Relaxed structures from a DFT study of the aqueous equilibrium [Cr(H2O)6]³⁺ + C2H4O7P2⁴⁻ ⇌ [Cr(C2H4O7P2)(H2O)4]⁻ + 2 H2O; ligand, in any protonation state: 1-hydroxyethane-1,1-diphosphonate

They can include metastable forms and fragments. Learned potentials proposed many of the starting structures.

A dissolved species (2 C, 1 Cr, 12 H, 11 O and 2 P atoms, charge -1, quartet), relaxed in B3LYP-D4 in a continuum of water:
28
pbc="F F F"
Cr -0.973 -0.948 -0.641
O 0.055 0.459 -1.437
P 0.47 1.782 -0.694
O -0.781 2.377 -0.047
O 1.242 2.691 -1.62
C 1.684 1.306 0.645
C 1.483 2.194 1.878
O 3.013 1.51 0.121
P 1.535 -0.494 1.1
O -0.014 -0.786 1.008
O 2.022 -0.705 2.509
O 2.255 -1.318 0.029
H 0.529 1.976 2.379
H 1.488 3.258 1.593
H 2.299 2.02 2.594
O -2.073 -1.207 -2.382
O -2.359 0.4 -0.055
O 0.384 -2.255 -1.368
O -2.056 -2.506 0.176
H 2.917 2.12 -0.635
H -3.019 -0.992 -2.326
H -2.018 -2.082 -2.802
H -2.747 0.221 0.817
H -1.84 1.292 0.02
H 1.253 -1.979 -0.867
H 0.209 -3.182 -1.139
H -1.942 -2.623 1.135
H -3.014 -2.528 0.01

A dissolved species (2 C, 1 Cr, 12 H, 11 O and 2 P atoms, charge -1, quartet), relaxed in B3LYP-D4 in a continuum of water:
28
pbc="F F F"
Cr -1.523 0.175 0.011
O -0.18 -0.311 1.307
P 1.292 0.233 1.319
O 2.053 -0.315 2.502
O 1.263 1.75 1.167
C 2.147 -0.502 -0.175
C 3.22 0.462 -0.696
O 2.764 -1.737 0.233
P 0.945 -0.897 -1.528
O -0.199 0.146 -1.423
O 1.628 -0.929 -2.855
O 0.308 -2.305 -1.175
H 2.771 1.363 -1.139
H 3.882 0.774 0.126
H 3.826 -0.04 -1.463
O -1.986 -1.666 -0.33
O -2.908 0.348 1.535
O -1.082 2.176 0.253
O -3.003 0.768 -1.318
H 2.89 -1.67 1.199
H -2.241 -2.136 0.479
H -0.655 -2.188 -0.8
H -2.557 0.098 2.407
H -3.732 -0.156 1.422
H -1.642 2.635 0.9
H -0.131 2.175 0.636
H -3.434 1.621 -1.139
H -3.718 0.125 -1.457

A dissolved species (2 C, 1 Cr, 10 H, 10 O and 2 P atoms, charge -1, quartet), relaxed in B3LYP-D4 in a continuum of water:
25
pbc="F F F"
Cr -0.495 0.188 -1.133
O -1.162 -1.376 -0.211
P -0.357 -1.781 1.088
O -1.265 -1.715 2.316
O 0.388 -3.079 0.902
C 0.832 -0.335 1.137
C 2.074 -0.586 1.975
O 1.154 -0.087 -0.236
P -0.102 1.186 1.623
O -0.987 1.375 0.355
O 0.735 2.368 1.986
O -1.038 0.797 2.854
H 2.613 -1.468 1.599
H 2.749 0.283 1.934
H 1.804 -0.766 3.027
O 0.317 1.753 -2.236
O -2.338 0.55 -2.056
O -0.033 -1.006 -2.758
H -1.291 -0.189 2.773
H -0.309 2.425 -2.555
H 1.021 2.24 -1.775
H -2.353 0.557 -3.027
H -2.802 1.356 -1.773
H 0.095 -1.944 -2.532
H 0.749 -0.745 -3.273

A dissolved species (2 C, 1 Cr, 14 H, 12 O and 2 P atoms, charge -1, quartet), relaxed in B3LYP-D4 in a continuum of water:
31
pbc="F F F"
Cr -1.582 0.407 -1.112
O 3.206 -2.202 0.212
P 2.005 -1.343 -0.036
O 2.3 -0.464 -1.357
O 0.669 -2.06 -0.215
C 1.867 -0.09 1.323
C 1.405 -0.78 2.612
O 3.186 0.458 1.509
P 0.742 1.358 0.867
O 0.23 1.051 -0.591
O 1.548 2.624 0.91
O -0.477 1.304 1.798
H 2.112 -1.581 2.879
H 1.373 -0.054 3.437
H 0.408 -1.224 2.499
O -0.697 -1.06 -2.201
O -2.35 1.866 0.089
O -1.522 1.71 -2.69
O -1.576 -0.844 0.497
O -3.302 -0.104 -1.702
H -1.332 -1.677 -2.599
H -3.269 1.711 0.364
H -3.666 -0.857 -1.213
H -2.022 1.444 -3.48
H -1.333 -0.271 1.266
H 3.794 -0.285 1.659
H 1.579 0.208 -1.444
H -0.111 -1.596 -1.581
H -0.632 1.954 -2.995
H -1.773 1.838 0.915
H -0.778 -1.44 0.381

A dissolved species (2 C, 1 Cr, 12 H, 11 O and 2 P atoms, charge -1, quartet), relaxed in B3LYP-D4 in a continuum of water:
28
pbc="F F F"
Cr -1.795 0.933 -0.488
O -0.72 0.807 1.248
P 0.25 -0.321 1.536
O 0.935 0.08 2.922
O -0.337 -1.706 1.557
C 1.559 -0.265 0.232
C 2.841 -0.974 0.661
O 1.8 1.13 -0.045
P 0.809 -1.014 -1.29
O -0.529 -0.31 -1.475
O 1.746 -0.982 -2.448
O 0.541 -2.545 -0.886
H 3.279 -0.465 1.532
H 2.642 -2.021 0.927
H 3.572 -0.959 -0.162
O -2.876 1.045 -2.052
O -2.942 2.154 0.42
O -2.785 -0.768 0.216
O -0.468 2.424 -1.05
H 0.42 2.136 -0.725
H -3.149 -1.323 -0.494
H -3.66 2.448 -0.16
H -2.47 0.549 -2.778
H 2.583 1.205 -0.615
H 0.089 -2.576 -0.006
H -2.147 -1.336 0.702
H 1.465 -0.621 3.339
H -0.653 3.275 -0.619

A dissolved species (2 C, 1 Cr, 10 H, 10 O and 2 P atoms, charge -1, quartet), relaxed in B3LYP-D4 in a continuum of water:
25
pbc="F F F"
Cr 1.327 -0.916 -1.12
O 0.763 -1.171 0.752
P -0.432 -0.793 1.641
O -1.662 -1.76 1.291
O -0.172 -0.851 3.106
C -0.994 0.86 1.048
C 0.006 1.948 1.443
O -2.271 1.09 1.665
P -1.236 0.775 -0.796
O 0.218 0.594 -1.376
O -1.852 2.057 -1.267
O -2.034 -0.509 -1.068
H -0.342 2.924 1.073
H 1 1.755 1.019
H 0.094 1.999 2.538
O 2.378 -1.264 -2.605
O 2.956 0.077 -0.385
O -0.153 -2.12 -1.81
H -2.007 -1.529 0.387
H -2.598 1.957 1.373
H 1.938 -1.742 -3.324
H 2.823 0.63 0.403
H 3.476 0.606 -1.015
H -1.017 -1.631 -1.6
H -0.208 -2.987 -1.374

A dissolved species (2 C, 1 Cr, 12 H, 11 O and 2 P atoms, charge -1, quartet), relaxed in B3LYP-D4 in a continuum of water:
28
pbc="F F F"
Cr -1.838 0.899 -0.56
O -0.792 0.783 1.193
P 0.198 -0.327 1.484
O 0.845 0.072 2.889
O -0.359 -1.724 1.475
C 1.528 -0.224 0.206
C 2.817 -0.911 0.65
O 1.743 1.18 -0.048
P 0.825 -0.968 -1.341
O -0.524 -0.291 -1.547
O 1.786 -0.901 -2.477
O 0.582 -2.51 -0.964
H 3.228 -0.404 1.536
H 2.636 -1.966 0.899
H 3.563 -0.868 -0.158
O -2.893 1 -2.144
O -3.066 2.083 0.292
O -2.788 -0.837 0.111
O -0.542 2.436 -1.074
H 0.348 2.167 -0.737
H -3.135 -1.389 -0.609
H -2.83 2.207 1.223
H -2.459 0.524 -2.867
H 2.529 1.278 -0.61
H 0.113 -2.565 -0.094
H -2.139 -1.396 0.593
H 1.381 -0.621 3.31
H -0.758 3.274 -0.631

A dissolved species (2 C, 1 Cr, 12 H, 11 O and 2 P atoms, charge -1, quartet), relaxed in B3LYP-D4 in a continuum of water:
28
pbc="F F F"
Cr -1.809 0.846 -0.62
O -0.798 0.714 1.154
P 0.183 -0.407 1.453
O 0.829 -0.168 2.895
O -0.392 -1.797 1.429
C 1.542 -0.277 0.196
C 2.827 -0.964 0.652
O 1.777 1.106 -0.128
P 0.87 -1.016 -1.367
O -0.473 -0.335 -1.593
O 1.847 -0.963 -2.488
O 0.62 -2.551 -0.975
H 3.249 -0.426 1.514
H 2.633 -2.002 0.954
H 3.566 -0.965 -0.162
O -2.834 0.957 -2.223
O -3.054 2.022 0.216
O -2.769 -0.896 0.021
O -0.508 2.389 -1.099
H 0.379 2.119 -0.756
H -3.098 -1.446 -0.709
H -2.843 2.133 1.155
H -2.387 0.482 -2.939
H 2.264 1.531 0.597
H 0.129 -2.601 -0.116
H -2.127 -1.454 0.515
H 1.108 0.747 3.077
H -0.731 3.223 -0.654

A dissolved species (2 C, 1 Cr, 12 H, 11 O and 2 P atoms, charge -1, quartet), relaxed in B3LYP-D4 in a continuum of water:
28
pbc="F F F"
Cr 0.02 0.627 -1.391
O -1.355 -0.16 -0.259
P -1.365 -0.019 1.287
O -2.652 -0.419 1.929
O -1.004 1.495 1.607
C 0.027 -1.046 1.952
C 0.375 -0.602 3.371
O -0.445 -2.408 2.007
P 1.513 -1.027 0.806
O 1.379 0.265 -0.069
O 1.296 -2.262 -0.08
O 2.787 -1.004 1.602
H -0.521 -0.619 4.012
H 0.787 0.416 3.378
H 1.124 -1.284 3.799
O 1.419 1.38 -2.719
O -1.425 0.934 -2.839
O 0.399 -1.216 -2.234
O -0.2 2.384 -0.624
H -0.14 -2.838 1.184
H 1.371 2.337 -2.885
H 1.467 0.952 -3.59
H -2.335 0.975 -2.5
H -1.313 1.714 -3.409
H -0.387 -1.665 -2.584
H 0.748 -1.786 -1.46
H -0.909 2.893 -1.047
H -0.664 1.985 0.757

A dissolved species (2 C, 1 Cr, 12 H, 11 O and 2 P atoms, charge -1, quartet), relaxed in B3LYP-D4 in a continuum of water:
28
pbc="F F F"
Cr -0.257 0.55 1.444
O 0.113 1.394 -0.285
P -0.404 0.851 -1.64
O -0.238 1.792 -2.787
O -1.917 0.449 -1.416
C 0.519 -0.729 -1.995
C -0.305 -1.617 -2.926
O 1.739 -0.411 -2.683
P 0.959 -1.625 -0.424
O -0.092 -1.237 0.641
O 1.095 -3.091 -0.665
O 2.327 -0.963 0.018
H 0.297 -2.483 -3.237
H -0.605 -1.055 -3.824
H -1.212 -1.982 -2.426
O -0.455 2.405 2.345
O -2.181 0.59 1.06
O -0.646 -0.342 3.278
O 1.662 0.525 1.884
H 2.378 -0.058 -2.042
H 0.316 2.993 2.285
H -1.211 2.921 2.018
H -2.156 0.465 -0.382
H -2.657 -0.166 1.436
H 0.102 -0.299 3.897
H -1.415 0.005 3.761
H 2.164 -0.28 0.83
H 2.079 1.398 1.836

A dissolved species (2 C, 1 Cr, 10 H, 10 O and 2 P atoms, charge -1, quartet), relaxed in B3LYP-D4 in a continuum of water:
25
pbc="F F F"
Cr -1.068 -0.668 -0.127
O 0.311 -1.431 0.994
P 1.5 -0.452 1.35
O 2.818 -0.999 0.801
O 1.508 -0.094 2.814
C 0.973 1.013 0.31
C 1.601 2.33 0.736
O -0.454 1.042 0.421
P 1.237 0.602 -1.474
O 0.151 -0.498 -1.66
O 1.135 1.751 -2.422
O 2.679 -0.068 -1.599
H 1.226 3.156 0.112
H 1.357 2.543 1.787
H 2.697 2.289 0.636
O -2.466 -0.7 1.4
O -1.712 -2.58 -0.678
O -2.608 0.054 -1.323
H 2.889 -0.555 -0.727
H -2.923 -1.547 1.54
H -2.113 -0.441 2.268
H -2.134 -2.655 -1.55
H -1.025 -3.269 -0.655
H -3.275 0.598 -0.873
H -2.302 0.579 -2.082

A dissolved species (2 C, 1 Cr, 10 H, 10 O and 2 P atoms, charge -1, quartet), relaxed in B3LYP-D4 in a continuum of water:
25
pbc="F F F"
Cr -1.19 -0.249 0.082
O -0.616 1.145 -1.128
P 0.9 1.572 -0.989
O 1.038 2.972 -0.449
O 1.649 1.294 -2.293
C 1.425 0.311 0.292
C 2.694 0.686 1.04
O 0.302 0.194 1.17
P 1.492 -1.355 -0.507
O -0.025 -1.586 -0.772
O 2.162 -2.425 0.291
O 2.242 -1.184 -1.904
H 2.565 1.658 1.54
H 3.546 0.764 0.346
H 2.933 -0.073 1.8
O -2.792 -0.711 -1.179
O -2.433 1.03 1.136
O -1.867 -1.72 1.388
H 2.065 -0.243 -2.257
H -2.978 -0.061 -1.877
H -3.648 -0.916 -0.767
H -1.945 1.661 1.694
H -3.038 1.568 0.596
H -1.673 -2.632 1.116
H -2.807 -1.701 1.632

A dissolved species with 12 outer waters (2 C, 1 Cr, 36 H, 23 O and 2 P atoms, charge -1, quartet), relaxed in B3LYP-D4 in a continuum of water:
64
pbc="F F F"
Cr -1.356 0.151 -0.131
O 0.114 -0.479 0.964
P 1.634 -0.13 0.823
O 2.421 -0.99 1.798
O 1.794 1.379 0.932
C 2.227 -0.692 -0.864
C 3.025 0.417 -1.556
O 3.076 -1.842 -0.693
P 0.798 -1.207 -1.918
O -0.262 -0.063 -1.715
O 1.236 -1.248 -3.368
O 0.246 -2.53 -1.393
H 2.385 1.273 -1.808
H 3.836 0.769 -0.901
H 3.467 0.027 -2.483
O -1.985 -1.775 -0.318
O -2.594 0.321 1.502
O -0.689 2.045 0.108
O -2.936 0.836 -1.193
H 3.195 -1.963 0.267
H -2.021 -2.225 0.58
H -1.208 -2.226 -0.785
H -2.15 0.013 2.352
H -3.434 -0.16 1.423
H -1.177 2.533 0.836
H 0.264 1.989 0.404
H -2.765 1.508 -1.921
H -3.495 0.112 -1.579
O -1.04 -0.395 3.481
H -0.392 -0.482 2.748
H -0.865 0.496 3.867
O 2.016 2.212 3.534
H 1.952 1.981 2.573
H 2.233 1.348 3.955
O -0.573 2.233 4.209
H 0.402 2.304 4
H -0.684 2.592 5.103
O 2.403 -0.414 4.426
H 1.535 -0.681 4.765
H 2.392 -0.683 3.469
O -2.488 2.589 -3.118
H -1.494 2.575 -3.188
H -2.713 3.488 -2.832
O -2.089 3.114 2.099
H -1.546 2.888 2.895
H -2.706 2.363 2.031
O 1.519 0.861 -5.015
H 1.417 0.063 -4.429
H 1.009 0.654 -5.812
O -1.751 -3.032 2.012
H -1.709 -2.355 2.708
H -0.803 -3.244 1.811
O 0.826 -3.512 1.158
H 0.673 -3.196 0.235
H 1.385 -2.814 1.548
O 3.397 -2.687 -4.187
H 2.607 -2.175 -3.881
H 3.242 -2.837 -5.13
O 0.179 2.307 -3.062
H 0.625 1.939 -3.859
H 0.081 1.513 -2.487
O -4.159 -1.427 -2.001
H -5.026 -1.604 -1.605
H -3.506 -1.825 -1.384

A dissolved species with 12 outer waters (2 C, 1 Cr, 36 H, 23 O and 2 P atoms, charge -1, quartet), relaxed in B3LYP-D4 in a continuum of water:
64
pbc="F F F"
Cr -1.301 0.435 -0.644
O 0.182 -0.132 0.492
P 1.653 0.393 0.404
O 2.448 -0.192 1.564
O 1.653 1.91 0.308
C 2.381 -0.284 -1.182
C 3.439 0.689 -1.711
O 3.042 -1.536 -0.982
P 1.051 -0.514 -2.458
O -0.067 0.516 -2.178
O 1.627 -0.437 -3.839
O 0.432 -1.947 -2.186
H 2.988 1.633 -2.04
H 4.178 0.908 -0.927
H 3.957 0.231 -2.565
O -1.714 -1.446 -1.051
O -2.578 0.444 0.928
O -0.856 2.391 -0.262
O -2.858 1.077 -1.826
H 2.549 -2.115 -0.363
H -1.726 -1.971 -0.229
H -0.51 -1.857 -1.704
H -2.164 0.455 1.836
H -3.312 -0.236 0.913
H -1.233 2.74 0.594
H 0.135 2.393 -0.1
H -3.424 1.721 -1.322
H -3.457 0.33 -2.069
O 4.951 0.688 2.115
H 4.045 0.325 1.935
H 5.053 0.641 3.077
O -4.652 -1.203 0.718
H -4.527 -2.08 1.112
H -4.646 -1.357 -0.255
O 1.531 -4.498 -1.964
H 1.289 -4.939 -2.791
H 1.18 -3.586 -2.061
O 2.124 -2.956 1.275
H 2.325 -2.044 1.579
H 1.15 -3.01 1.377
O 2.055 2.008 -4.991
H 1.882 1.13 -4.572
H 1.254 2.199 -5.499
O -4.14 2.631 -0.033
H -5.093 2.476 0.059
H -3.719 2.012 0.598
O -0.66 -2.501 1.484
H -0.331 -1.598 1.257
H -1.022 -2.422 2.379
O 0.954 -0.399 3.827
H 0.835 -1.35 3.966
H 1.521 -0.333 3.016
O 3.955 3.18 1.161
H 4.425 2.407 1.54
H 3.116 2.782 0.83
O -1.435 0.751 3.307
H -0.557 0.317 3.493
H -1.979 0.602 4.095
O -4.152 -1.31 -1.999
H -4.412 -1.87 -2.745
H -3.215 -1.561 -1.749
O -1.584 3.283 2.16
H -1.517 2.441 2.669
H -2.516 3.542 2.227

A dissolved species with 12 outer waters (2 C, 1 Cr, 36 H, 23 O and 2 P atoms, charge -1, quartet), relaxed in B3LYP-D4 in a continuum of water:
64
pbc="F F F"
Cr -1.201 -0.678 -0.485
O -0.098 0.704 -1.217
P 0.405 1.993 -0.501
O -0.793 2.708 0.131
O 1.223 2.815 -1.477
C 1.609 1.474 0.833
C 1.457 2.35 2.079
O 2.938 1.623 0.304
P 1.375 -0.318 1.272
O -0.177 -0.554 1.167
O 1.824 -0.565 2.692
O 2.083 -1.179 0.22
H 0.521 2.137 2.61
H 1.47 3.416 1.806
H 2.294 2.152 2.764
O -2.233 -0.797 -2.238
O -2.527 0.672 0.201
O 0.091 -2.034 -1.242
O -2.347 -2.18 0.335
H 2.865 2.187 -0.488
H -2.828 -0.007 -2.373
H -1.575 -0.799 -2.986
H -2.829 0.528 1.151
H -2.039 1.542 0.208
H 0.962 -1.803 -0.797
H -0.09 -2.987 -0.98
H -2.229 -2.248 1.321
H -3.303 -2.125 0.17
O -1.909 2.985 2.667
H -2.592 3.664 2.563
H -1.463 2.936 1.788
O 3.242 -0.584 -2.21
H 2.809 -0.71 -1.333
H 2.659 0.029 -2.708
O -3.205 0.534 2.738
H -2.707 1.37 2.902
H -2.668 -0.193 3.109
O -1.637 -1.857 2.929
H -1 -1.301 2.409
H -1.039 -2.454 3.419
O 0.927 -2.925 3.674
H 1.391 -3.154 4.492
H 1.278 -2.032 3.406
O 1.617 1.213 -3.653
H 1.467 1.875 -2.928
H 2.065 1.689 -4.367
O 5.561 0.803 -1.747
H 6.194 0.478 -2.404
H 4.73 0.292 -1.926
O -0.129 -4.528 -0.392
H 0.605 -4.378 0.263
H -0.932 -4.622 0.142
O 1.939 -3.842 1.215
H 1.604 -3.657 2.121
H 2.092 -2.946 0.839
O -2.375 3.622 -1.956
H -2.907 4.378 -1.668
H -1.824 3.379 -1.173
O -0.115 -1 -3.916
H 0.428 -0.18 -3.886
H 0.224 -1.53 -3.168
O -3.887 1.324 -2.22
H -3.364 2.163 -2.238
H -3.928 1.132 -1.265

A dissolved species with 12 outer waters (2 C, 1 Cr, 36 H, 23 O and 2 P atoms, charge -1, quartet), relaxed in B3LYP-D4 in a continuum of water:
64
pbc="F F F"
Cr -0.382 -0.492 -0.913
O 0.807 0.936 -1.44
P 1.139 2.219 -0.599
O -0.187 2.816 -0.091
O 1.992 3.168 -1.401
C 2.144 1.671 0.892
C 1.798 2.535 2.106
O 3.544 1.864 0.651
P 1.82 -0.121 1.27
O 0.311 -0.356 0.9
O 2.026 -0.404 2.74
O 2.713 -0.958 0.341
H 0.791 2.321 2.48
H 1.858 3.604 1.85
H 2.516 2.327 2.912
O -1.047 -0.676 -2.845
O -1.831 0.889 -0.572
O 1.002 -1.859 -1.394
O -1.689 -1.958 -0.278
H 3.814 1.419 -0.181
H -1.644 0.054 -3.137
H -1.525 -1.534 -3.002
H -2.517 0.62 0.092
H -1.347 1.723 -0.272
H 1.793 -1.602 -0.831
H 0.829 -2.816 -1.146
H -1.305 -2.572 0.417
H -2.475 -1.557 0.17
O -3.406 -0.405 1.14
H -4.335 -0.294 1.388
H -2.846 -0.159 1.929
O 2.98 -3.61 1.098
H 2.461 -3.576 1.928
H 2.983 -2.666 0.81
O -1.635 3.1 2.207
H -2.518 3.321 1.875
H -1.065 3.063 1.4
O 4.161 0.249 -1.587
H 3.533 0.5 -2.281
H 3.633 -0.312 -0.966
O -1.664 4.108 -2.085
H -1.153 3.692 -1.352
H -2.052 3.347 -2.559
O -0.793 -3.634 1.557
H -1.49 -4.092 2.049
H -0.114 -3.35 2.225
O 0.792 4.66 -3.368
H 1.289 4.131 -2.699
H -0.133 4.565 -3.053
O 1.22 -2.921 3.226
H 1.178 -3.117 4.173
H 1.504 -1.967 3.146
O -2.63 1.557 -3.1
H -3.557 1.472 -3.371
H -2.616 1.376 -2.133
O -2.191 -3.1 -2.783
H -2.193 -2.932 -1.816
H -3.124 -3.18 -3.032
O 0.872 -4.368 -0.546
H 1.698 -4.225 -0.02
H 0.174 -4.308 0.141
O -1.514 0.377 2.841
H -0.826 0.086 2.198
H -1.57 1.351 2.697
